Relaxed structures: amorphous Sn61Ga19In12Zn8 oxide

A learned potential made each cell by melting and quenching, and DFT then relaxed it at 0 K.

A cell of the glass, with its volume free (Ga7In5O65Sn22Zn3), relaxed in r2SCAN+rVV10:
102
Lattice="10.7972 0 0 0 10.7972 0 0 0 10.7972" pbc="T T T"
O 7.262 0.922 0.143
O 9.652 2.513 0.3
O 1.693 4.334 0.397
Sn 0.251 6.058 0.631
O 4.859 0.013 0.736
O 7.346 8.915 0.671
O 7.255 4.753 0.768
O 2.409 9.444 1.041
O 4.167 3.903 1.142
O 9.886 7.526 1.153
In 5.735 7.625 1.277
O 9.812 10.538 1.399
O 1.967 6.773 1.607
Sn 3.041 0.505 1.678
Sn 8.562 3.477 1.702
Ga 3.109 5.307 1.824
Ga 0.95 3.396 1.86
O 10.317 4.6 1.926
In 6.297 0.66 2.137
O 1.222 1.618 2.063
Sn 8.802 8.853 2.079
O 6.747 2.661 2.158
Ga 5.736 4.22 2.197
O 4.86 5.986 2.344
In 2.706 8.353 2.891
O 4.858 8.708 2.9
O 4.42 1.262 3.04
O 7.575 7.448 2.953
Sn 10.604 0.609 3.095
O 9.208 2.058 3.104
O 2.014 4.387 3.081
O 7.391 10.083 3.232
O 7.897 4.664 3.29
O 2.185 10.328 3.375
O 10.037 9.494 3.667
O 4.937 3.957 3.966
Ga 8.48 6.226 4.146
O 2.625 6.742 4.337
O 10.351 6.711 4.327
Sn 6.358 8.65 4.298
Zn 4.489 5.735 4.559
Sn 1.054 5.252 4.657
O 0.67 1.162 4.779
In 8.375 3.301 4.8
O 10.484 3.839 4.841
Sn 4.747 2.189 4.865
O 6.762 1.822 5.001
O 5.993 6.811 5.031
Ga 2.109 0.016 5.277
Sn 10.141 8.508 5.445
O 8.203 7.852 5.451
O 1.347 9.059 5.575
O 2.113 3.595 5.705
O 3.976 8.918 5.703
O 3.663 0.849 5.822
O 8.231 5.206 5.829
O 6.393 9.972 5.905
O 9.106 2.103 6.335
Sn 0.347 2.526 6.321
Sn 2.618 7.567 6.293
Sn 7.732 0.646 6.368
O 9.31 10.201 6.429
O 1.21 6.122 6.542
O 3.896 5.932 6.575
O 4.95 3.248 6.697
Sn 7.105 6.529 6.743
O 1.132 0.693 7.125
Sn 3.222 4.162 7.241
Sn 4.952 9.601 7.303
O 10.579 8.167 7.411
O 5.755 7.737 7.582
O 0.039 3.967 7.757
O 6.668 1.286 7.916
Ga 6.236 3.155 8.114
In 10.595 6.139 8.146
Sn 10.562 10.128 8.071
O 6.151 5.222 8.164
O 3.213 8.054 8.229
O 8.355 6.896 8.398
O 2.474 2.792 8.477
O 4.07 0.009 8.594
Zn 2.315 0.841 8.764
O 7.926 3.566 8.835
O 10 1.152 8.855
Sn 4.718 6.641 8.903
O 6.343 9.689 8.931
O 3.547 5.043 9.106
Zn 9.85 3.156 9.169
O 1.307 9.974 9.338
O 9.146 9.591 9.507
O 5.177 2.627 9.611
Ga 7.614 8.504 9.612
Sn 7.719 5.338 9.719
Sn 5.646 0.627 9.752
O 1.038 6.938 9.77
O 9.769 5.271 9.986
Sn 2.311 8.447 10.11
Sn 3.313 3.314 10.242
O 6.465 6.913 10.155
Sn 9.141 0.603 10.536
O 4.059 7.53 10.623
O 2.723 1.478 10.74

A cell of the glass, with its volume free (Ga6In4O62Sn22Zn3), relaxed in r2SCAN+rVV10:
97
Lattice="10.5889 0 0 0 10.5889 0 0 0 10.5889" pbc="T T T"
Sn 6.995 4.443 0.03
O 1.071 7.384 0.006
Ga 7.264 8.123 0.009
O 2.54 1.842 0.143
O 2.34 9.985 0.119
O 8.191 9.885 0.221
O 4.893 0.433 0.329
In 6.911 0.892 0.352
O 2.326 4.958 0.539
Sn 0.776 0.952 0.72
O 0.121 3.041 0.712
Sn 9.878 6.557 0.653
O 4.689 3.269 0.828
O 3.544 7.5 0.765
O 7.361 2.718 1.144
O 0.131 9.487 1.156
O 8.628 4.949 1.347
O 6.028 8.529 1.334
Sn 1.934 8.554 1.421
O 5.969 5.524 1.555
O 8.463 7.631 1.616
Sn 3.824 1.565 1.784
O 9.68 1.039 1.958
Ga 4.914 7.184 1.973
Sn 9.181 3.019 2.166
O 0.349 6.307 2.306
Sn 9.12 9.637 2.314
O 2.045 0.69 2.4
Ga 4.66 4.372 2.428
In 1.671 4.677 2.648
Zn 7.538 6.217 2.844
O 7.435 10.525 2.794
O 3.163 3.181 2.946
O 4.077 9.105 2.937
O 3.748 5.99 3.055
O 5.231 1.182 3.271
O 0.197 3.286 3.391
O 1.559 8.4 3.354
Sn 5.941 9.498 3.505
O 5.957 7.3 3.747
O 8.066 2.883 3.928
O 5.645 4.381 4.026
O 9.373 8.553 3.995
In 1.381 1.651 4.166
O 8.863 5.859 4.247
Sn 0.136 7.001 4.236
Ga 2.906 9.166 4.352
Sn 6.177 2.503 4.597
O 1.457 5.549 4.584
O 10.308 0.54 4.733
Sn 4.561 6.276 4.978
O 2.808 0.216 5.102
Zn 9.115 1.836 5.245
O 6.044 9.472 5.478
O 3.435 7.927 5.649
Zn 9.849 9.558 5.673
O 0.66 8.187 5.852
O 1.831 2.504 6.01
O 4.801 2.451 6.01
Sn 8.566 4.966 5.961
O 7.283 1.354 6.128
O 3.568 4.894 6.062
O 6.852 3.959 6.391
In 1.564 4.502 6.536
O 10.381 5.582 6.561
O 9.31 3.167 6.686
Sn 3.307 1.314 6.753
O 5.55 6.206 6.823
O 8.258 6.59 7.22
Sn 2.152 8.433 7.235
O 8.701 9.717 7.237
Sn 6.707 10.203 7.199
Sn 4.916 4.207 7.376
O 4.881 0.228 7.817
Sn 7.693 2.615 7.839
O 1.718 6.507 7.948
O 2.392 10.432 7.853
Sn 10.148 6.876 8.086
Ga 6.648 6.989 8.052
O 3.769 2.672 8.235
O 0.376 8.729 8.29
O 1.379 3.709 8.631
O 3.552 8.191 8.746
O 6.495 8.716 8.696
O 7.442 0.872 8.811
O 6.183 3.605 8.889
O 4.032 5.166 9.072
Sn 9.466 9.85 9.127
O 8.591 3.473 9.404
Sn 3.822 10.104 9.397
O 10.427 0.91 9.538
Ga 10.412 3.638 9.568
O 10.135 5.515 9.574
O 9.037 7.852 9.638
O 6.862 6.325 9.8
Sn 2.725 6.53 9.77
Sn 3.059 3.535 9.897

A cell of the glass, with its volume free (Ga8In4O65Sn22Zn3), relaxed in r2SCAN+rVV10:
102
Lattice="10.8084 0 0 0 10.8084 0 0 0 10.8084" pbc="T T T"
Sn 3.109 0.763 0.011
Sn 5.446 8.51 0.025
O 3.036 2.751 0.135
O 6.121 3.131 0.412
O 4.569 6.881 0.522
O 1.611 5.221 0.743
O 0.477 2.792 0.764
Sn 8.406 5.408 0.851
O 9.567 7.125 0.866
O 7.75 0.915 1.036
Sn 9.652 1.706 1.025
O 9.968 10.498 0.991
O 1.94 7.715 1.196
Sn 0.86 9.43 1.193
O 1.985 0.163 1.526
In 8.062 9.706 1.497
O 4.615 0.883 1.566
O 8.589 3.552 1.69
O 4.131 4.535 1.691
O 5.922 9.203 1.789
Sn 6.333 1.936 1.941
Zn 2.251 3.612 1.907
O 6.938 6.133 2.135
In 0.534 6.453 2.251
O 0.117 8.52 2.848
O 9.904 1.75 3.035
O 9.531 5.613 2.988
Sn 4.721 10.233 3.013
Sn 5.333 5.058 3.176
Ga 9.736 3.665 3.253
O 0.814 3.892 3.348
O 6.489 0.504 3.414
O 8.236 8.863 3.369
O 3.085 9.144 3.504
O 5.998 3.131 3.551
Sn 8.098 6.879 3.672
O 1.855 6.141 3.828
Ga 3.127 7.376 3.976
O 3.554 3.847 4.19
O 4.769 6.647 4.195
Ga 10.087 9.277 4.326
O 3.718 0.658 4.389
O 5.658 9.123 4.536
O 7.05 5.503 4.651
O 0.775 10.369 4.788
In 10.533 1.454 5.011
O 9.114 3.292 4.999
Sn 4.585 2.362 5.052
Sn 1.799 4.451 5.068
O 9.451 7.599 5.071
Sn 7.099 10.36 5.129
O 9.044 10.668 5.171
Sn 2.658 9.993 5.458
O 1.467 2.539 5.679
O 2.829 7.907 5.802
O 6.147 1.181 5.97
Sn 7.565 4.025 5.975
O 5.577 3.781 6.204
In 5.265 7.891 6.223
O 0.546 5.675 6.306
O 3.058 5.226 6.645
O 7.277 8.899 6.627
O 4.33 9.778 6.743
Sn 9.788 6.832 6.828
O 3.72 2.055 6.92
O 8.437 5.421 7.097
O 10.518 1.524 7.152
Sn 1.967 6.804 7.341
O 0.408 8.19 7.337
O 1.877 10.508 7.268
O 5.643 6.268 7.431
Sn 1.745 1.762 7.634
O 7.677 2.818 7.651
Ga 4.547 4.764 7.713
Sn 5.534 1.628 7.875
Sn 8.947 1.368 8.274
O 1.408 3.525 8.41
O 7.11 0.449 8.538
Zn 7.232 6.183 8.498
Ga 0.555 9.831 8.543
O 9.49 10.238 8.521
O 8.874 7.477 8.599
Sn 7.668 9.273 8.585
Ga 3.934 9.598 8.56
O 3.054 7.851 8.675
O 5.341 3.393 8.828
O 5.671 8.72 8.822
O 4.293 0.64 9.089
O 1.081 6.208 9.192
O 1.422 0.653 9.456
O 3.703 5.141 9.473
Zn 7.335 3.451 9.674
O 9.087 2.385 9.944
Ga 10.279 7.099 9.929
Sn 0.711 4.106 10.1
O 9.786 5.122 10.113
O 0.447 8.75 10.072
O 7.097 5.345 10.162
Sn 2.79 6.695 10.463
O 7.5 8.781 10.546
O 3.677 9.551 10.527
Ga 4.496 3.92 10.695

A cell of the glass, with its volume free (Ga6In4O62Sn22Zn3), relaxed in r2SCAN+rVV10:
97
Lattice="10.6293 0 0 0 10.6293 0 0 0 10.6293" pbc="T T T"
O 6.112 0.288 0.105
O 6.939 3.542 0.252
O 1.888 7.737 0.345
Sn 10.139 0.907 0.448
O 2.3 5.061 0.545
Sn 6.023 7.031 0.614
O 10.169 4.526 0.716
O 3.805 2.548 0.919
In 2.468 9.499 1.12
In 4.2 4.567 1.22
O 7.756 6.121 1.38
O 6.92 8.63 1.497
Sn 8.389 4.098 1.553
Sn 8.862 7.945 1.571
O 9.585 9.989 1.662
O 9.383 2.116 1.87
Zn 0.936 5.129 2.017
Sn 5.772 10.286 1.961
O 10.426 6.832 2.071
O 4.974 6.373 2.26
O 4.227 9.042 2.266
O 2.165 0.481 2.418
O 1.456 3.27 2.833
Sn 3.145 2.201 2.899
O 7.204 0.462 3.011
O 7.05 3.521 2.999
O 4.855 1.156 3.154
Ga 10.5 2.566 3.313
O 1.175 8.89 3.346
O 3.896 4.057 3.354
O 9.565 4.181 3.509
O 1.776 6.005 3.527
Ga 4.462 7.731 3.628
O 8.911 8.277 3.569
In 9.021 10.475 3.676
Zn 5.556 4.997 3.909
Sn 0.278 7.273 3.981
Ga 6.415 1.812 4.086
O 0.032 0.954 4.214
Sn 1.76 10.462 4.384
O 7.203 5.827 4.517
O 5.963 8.581 4.475
Sn 8.057 4.002 4.853
O 4.285 6.383 4.926
O 3.449 9.096 4.935
O 2.59 1.59 4.97
Sn 2.72 5.143 5.036
O 8.212 1.793 5.093
Sn 7.729 7.641 5.109
O 6.082 3.364 5.177
O 9.652 6.668 5.416
O 8.262 9.608 5.52
Ga 5.072 9.737 5.71
O 5.867 0.745 5.835
O 1.043 4.246 5.946
O 1.592 6.77 6.015
O 1.185 9.691 6.142
O 3.55 3.737 6.256
O 9.017 4.243 6.536
Sn 7.749 0.458 6.713
Sn 1.935 2.599 6.769
Sn 2.754 8.226 6.796
Sn 10.532 5.66 7.043
O 6.995 7.567 6.985
In 5.349 3.014 7.062
O 0.034 1.786 7.254
O 4.359 9.389 7.403
O 6.365 4.644 7.689
O 7.461 2.165 7.778
O 3.777 6.74 7.838
O 2.442 0.968 7.897
Ga 9.234 2.872 7.89
O 9.274 10.128 7.88
Sn 0.66 10.534 7.933
O 9.798 7.327 7.988
Sn 5.689 6.343 8.16
O 1.685 8.759 8.385
O 6.777 10.031 8.364
Sn 8.163 8.461 8.475
O 10.141 4.268 8.612
O 2.434 3.455 8.689
O 5.003 1.981 8.868
O 1.232 6.022 8.897
Ga 5.001 9.803 9.226
O 7.044 7.09 9.456
Sn 0.453 7.767 9.602
O 8.9 1.727 9.727
Sn 3.077 1.81 9.758
Sn 6.855 1.907 9.82
Zn 3.145 6.649 9.819
Sn 0.966 4.168 9.954
O 0.55 10.212 9.985
O 4.911 5.629 10.184
O 4.744 8.224 10.161
O 3.518 10.559 10.227
O 9.254 8.254 10.26
O 1.109 2.142 10.531

A cell of the glass, with its volume free (Ga7In5O64Sn22Zn2), relaxed in r2SCAN+rVV10:
100
Lattice="10.7248 0 0 0 10.7248 0 0 0 10.7248" pbc="T T T"
O 1.796 1.486 0.092
O 4.236 2.835 0.08
O 8.108 5.47 0.142
Sn 9.262 8.345 0.053
Sn 4.984 9.073 0.377
O 6.878 2.046 0.594
Sn 8.927 1.222 0.748
O 9.156 3.229 0.774
O 2.762 5.696 0.857
O 4.872 0.322 1.185
Sn 7.257 4.037 1.264
Sn 3.281 1.672 1.419
O 5.506 5.093 1.405
O 1.387 8.979 1.44
O 10.612 0.336 1.464
Sn 1.151 4.556 1.511
O 6.637 8.265 1.539
O 0.537 6.419 1.914
O 4.158 8.036 1.988
O 9.268 8.379 2.018
Sn 2.327 7.342 2.141
O 8.013 0.258 2.26
O 2.535 3.37 2.32
Sn 6.189 1.118 2.571
O 2.73 0.195 2.894
In 9.469 6.426 2.931
In 5.686 6.724 2.883
Ga 7.642 9.21 2.86
O 7.217 2.835 2.987
O 10.55 4.177 2.966
O 7.671 5.433 2.965
Sn 0.829 10.159 3.042
O 4.486 2.122 3.157
Ga 3.684 4.179 3.618
O 2.682 5.836 3.617
O 6.141 10.182 3.676
O 1.804 8.319 3.917
O 1.076 1.62 4.022
O 5.302 4.858 4.061
O 8.149 8.22 4.375
Sn 3.019 1.304 4.632
Sn 7.109 4.068 4.55
Sn 0.228 3.249 4.692
O 10.303 6.735 4.792
O 5.537 7.579 4.827
O 10.532 10.103 4.762
O 3.037 3.263 5.142
O 9.113 3.891 5.19
Sn 1.626 6.73 5.191
In 5.224 9.533 5.428
O 4.707 0.82 5.636
Sn 9.613 8.606 5.733
O 1.045 4.749 5.799
O 7.11 2.48 5.891
O 7.208 5.438 5.989
O 2.202 0.176 6.146
Ga 6.872 7.353 6.172
O 10.355 1.945 6.286
In 9.452 5.491 6.457
O 3.131 6.251 6.463
Ga 0.381 0.28 6.686
O 0.697 7.908 6.715
O 6.827 9.238 6.759
Ga 5.612 1.894 6.9
O 5.005 3.709 6.967
Sn 2.973 4.251 6.992
O 8.66 7.341 6.954
O 9.436 10.135 7.146
O 3.999 9 7.169
Sn 8.691 2.351 7.3
Ga 6.326 4.817 7.684
O 5.846 6.67 7.671
O 2.087 2.757 7.822
Sn 3.19 10.627 8.031
O 7.245 1.207 8.084
O 8.214 4.212 8.054
O 10.677 5.326 8.115
Sn 3.954 7.205 8.184
O 4.552 1.296 8.303
O 1.226 0.383 8.478
Sn 7.64 9.908 8.484
Sn 0.554 7.199 8.651
O 3.392 5.244 8.761
O 9.917 2.471 9.017
O 2.325 7.765 9.13
Ga 1.108 2.383 9.288
O 7.87 8.067 9.416
O 6.026 4.661 9.533
O 10.663 8.938 9.493
O 6.034 10.099 9.711
Sn 9.599 4.54 9.754
Zn 6.732 6.575 9.866
Zn 5.547 1.335 10.006
O 3.359 9.986 10.003
O 4.888 7.286 10.077
O 8.749 10.439 10.202
O 10.206 6.557 10.255
O 0.782 4.01 10.376
Sn 4.268 4.833 10.528
In 1.286 10.17 10.477

A cell of the glass, with its volume free (Ga8In4O65Sn22Zn3), relaxed in r2SCAN+rVV10:
102
Lattice="10.8954 0 0 0 10.8954 0 0 0 10.8954" pbc="T T T"
Sn 3.927 2.51 0.071
O 1.955 2.684 0.122
Sn 1.918 10.214 0.105
O 5.954 2.478 0.172
O 6.513 10.586 0.206
O 0.836 5.269 0.384
O 10.222 3.14 0.541
O 3.383 0.592 0.947
Sn 4.97 5.521 1.045
O 0.22 10.859 0.971
O 6.924 4.898 1.11
Zn 8.34 6.529 1.116
O 6.794 7.872 1.113
O 3.302 6.765 1.222
O 9.836 8.088 1.276
O 8.242 1.48 1.473
Ga 7.105 3.099 1.59
O 4.109 3.667 1.768
O 2.139 9.249 1.87
Sn 0.415 4.103 2.006
Sn 6.864 0.188 2.208
In 10.773 9.338 2.555
O 5.346 9.743 2.614
O 5.986 1.946 2.691
Sn 3.464 10.455 2.717
Ga 2.466 6.754 2.868
O 2.042 4.907 3.021
O 5.283 6.369 2.965
Sn 6.537 8.02 3.095
O 7.94 9.598 3.143
O 8.146 6.793 3.16
O 1.014 2.582 3.253
O 7.787 3.557 3.422
O 10.176 4.974 3.409
O 0.892 7.615 3.4
Sn 3.173 3.178 3.471
O 3.743 1.234 3.718
Sn 8.366 5.229 4.315
O 10.371 10.334 4.308
O 4.802 3.958 4.409
O 6.883 0.537 4.593
Sn 6.441 2.611 4.603
O 3.147 6.815 4.613
O 3.318 9.68 4.569
In 0.112 6.505 4.874
Sn 4.868 5.969 5.04
O 5.96 7.894 5.017
Sn 8.57 10.393 5.042
Ga 0.725 3.001 5.061
In 4.641 0.123 5.412
O 2.541 2.826 5.377
O 6.674 5.215 5.456
O 0.689 4.7 5.731
Zn 2.871 8.285 5.832
O 9.269 6.058 5.936
O 7.835 3.058 6.094
O 5.314 1.949 6.155
O 10.743 2.035 6.361
O 8.274 8.89 6.36
O 1.174 7.212 6.628
O 3.55 4.943 6.673
O 8.624 0.397 6.917
O 3.028 0.897 6.993
Sn 3.802 2.921 6.998
Sn 6.475 8.175 7.011
O 4.831 6.989 7.086
O 5.299 9.939 7.06
Ga 7.049 4.52 7.181
Sn 1.678 5.329 7.324
O 0.139 10.21 7.506
Sn 8.981 2.255 7.597
O 2.705 9.061 7.563
Sn 1.094 1.078 7.701
O 7.265 6.367 7.796
O 5.461 3.99 7.97
Ga 0.975 8.58 8.021
Ga 9.111 9.759 7.988
O 2.053 3.225 8.139
O 8.554 4.139 8.273
Sn 9.206 6.106 8.276
O 10.031 7.979 8.271
Sn 3.855 10.452 8.421
O 0.096 5.097 8.561
Sn 4.545 5.703 8.669
O 7.037 8.945 8.804
O 2.604 6.222 8.888
O 10.633 2.008 8.984
O 4.704 1.299 9.158
O 2.096 0.305 9.307
O 8.077 1.553 9.288
O 9.385 10.025 9.822
Ga 6.434 1.162 9.901
Sn 0.652 3.693 9.937
O 1.085 8.485 10.044
O 4.056 9.354 10.1
O 9.05 6.63 10.206
O 5.351 6.752 10.182
O 4.171 4.474 10.288
Ga 9.968 8.313 10.375
Sn 5.946 8.704 10.448
Zn 1.994 6.738 10.673
In 9.626 1.048 10.833
